Relaxed surfaces of TlNbOCl4 (C2)

Miller indices refer to the conventional cell with roughly a = 12.4 Å, b = 4.0 Å, c = 7.1 Å, beta = 107.3°. A slab's termination, or an adsorbate's site, needn't be the most stable one. Unless it was free, the lattice is the bulk crystal's, which may come from another functional.

A (100) slab (12 Cl, 3 Nb, 3 O and 3 Tl atoms), relaxed in r2SCAN+rVV10:
21
Lattice="3.9808 0 0 0 7.3418 0 0 0 29.603" pbc="T T F"
Cl 2.035 1.962 7.419
Cl 2.032 5.365 7.389
O 0.007 3.671 9.076
Nb 1.768 3.682 9.054
Tl 3.968 0.014 9.182
Cl 2.029 5.385 10.724
Cl 2.031 2.01 10.782
Cl 0.041 7.266 13.09
Cl 0.042 3.87 13.175
Tl 1.974 1.928 14.802
O 1.996 5.599 14.802
Nb 3.757 5.599 14.802
Cl 0.042 7.329 16.428
Cl 0.041 3.932 16.513
Cl 2.031 1.846 18.821
Cl 2.029 5.814 18.879
Tl 3.968 3.843 20.421
O 0.007 0.186 20.527
Nb 1.768 0.175 20.549
Cl 2.035 1.895 22.184
Cl 2.032 5.833 22.214

A (20-1) slab (24 Cl, 6 Nb, 6 O and 6 Tl atoms), relaxed in r2SCAN+rVV10 with the first 20 atoms held:
42
Lattice="7.9615 0 0 1.9904 7.863 0 0 0 30.7541" pbc="T T F"
Cl 2.033 2.536 12.427
Cl 6.014 2.536 12.427
Tl 3.966 5.055 12.715
Tl 7.947 5.055 12.715
Cl 2.033 7.573 13.002
Cl 6.014 7.573 13.002
Cl 2.032 5.194 15.344
Cl 6.013 5.194 15.344
Cl 4.023 2.107 15.41
Cl 8.004 2.107 15.41
O 3.986 7.582 15.377
Nb 5.748 7.582 15.377
O 7.967 7.582 15.377
Nb 9.728 7.582 15.377
Cl 2.033 7.59 17.752
Cl 6.014 7.59 17.752
Tl 1.976 2.246 18.039
Tl 5.956 2.246 18.039
Cl 4.023 4.765 18.327
Cl 8.004 4.765 18.327
Cl 6.087 2.326 7.694
Cl 1.968 2.365 7.681
Tl 1.962 7.579 7.945
Nb 1.774 2.437 10.044
Nb 5.741 2.455 10.042
Cl 6.029 4.829 10.013
Cl 2.018 4.855 10.016
Cl 2.052 0.06 10.11
O 7.975 2.424 10.079
O 3.982 2.473 10.05
Cl 5.996 0.058 10.152
Cl 4.041 7.233 20.629
Cl 7.976 7.252 20.615
Cl 4.017 2.462 20.743
Cl 8.015 2.455 20.74
Nb 3.759 4.837 20.711
O 5.98 4.833 20.705
O 1.996 4.871 20.674
Nb 7.736 4.873 20.712
Tl 2.023 7.589 22.804
Cl 3.959 4.967 23.073
Cl 8.081 4.954 23.058

A (001) slab (16 Cl, 4 Nb, 4 O and 4 Tl atoms), relaxed in r2SCAN+rVV10 with the first 10 atoms held:
28
Lattice="6.3404 0 0 2.4993 7.5591 0 0 0 28.6898" pbc="T T F"
Cl 3.845 2.877 11.983
Cl 5.095 6.656 11.983
Cl 6.865 1.879 12.995
Cl 8.115 5.658 12.995
Tl 4.112 0.752 14.345
Tl 5.362 4.532 14.345
Cl 2.573 3.298 15.695
Cl 3.823 7.077 15.695
Cl 5.593 2.299 16.707
Cl 6.843 6.078 16.707
Tl 2.655 7.531 7.804
Cl 4.84 2.481 8.733
Cl 6.084 6.4 8.718
Cl 2.713 5.299 9.75
Cl 1.53 1.59 9.8
O 5.247 0.347 10.87
Nb 5.919 2.48 10.86
O 6.446 4.158 10.875
Nb 7.161 6.242 10.87
O 3.015 1.095 17.812
Nb 3.688 3.202 17.825
O 4.214 4.887 17.822
Nb 4.94 6.994 17.824
Cl 1.594 3.581 18.917
Cl 2.86 7.435 18.921
Cl 4.612 2.686 19.964
Cl 5.846 6.346 19.962
Tl 3.003 5.274 20.895

A (100) slab (16 Cl, 4 Nb, 4 O and 4 Tl atoms), relaxed in r2SCAN+rVV10 with the first 10 atoms held:
28
Lattice="3.9808 0 0 0 7.3418 0 0 0 35.3057" pbc="T T F"
Tl 1.976 1.928 14.802
O 1.996 5.599 14.802
Nb 3.757 5.599 14.802
Cl 0.043 7.327 16.43
Cl 0.042 3.931 16.51
Cl 2.032 1.854 18.795
Cl 2.033 5.799 18.876
O 0.005 0.186 20.504
Nb 1.767 0.186 20.504
Tl 3.966 3.857 20.504
Cl 2.035 1.962 7.419
Cl 2.032 5.365 7.389
O 0.007 3.671 9.076
Nb 1.768 3.682 9.054
Tl 3.968 0.014 9.182
Cl 2.029 5.385 10.724
Cl 2.031 2.01 10.782
Cl 0.041 7.266 13.09
Cl 0.042 3.87 13.175
Cl 2.033 1.915 22.131
Cl 2.031 5.86 22.216
Cl 0.041 3.774 24.524
Cl 0.039 0.4 24.582
Tl 1.977 5.771 26.124
O 1.998 2.114 26.229
Nb 3.758 2.103 26.251
Cl 0.042 0.419 27.917
Cl 0.045 3.823 27.886
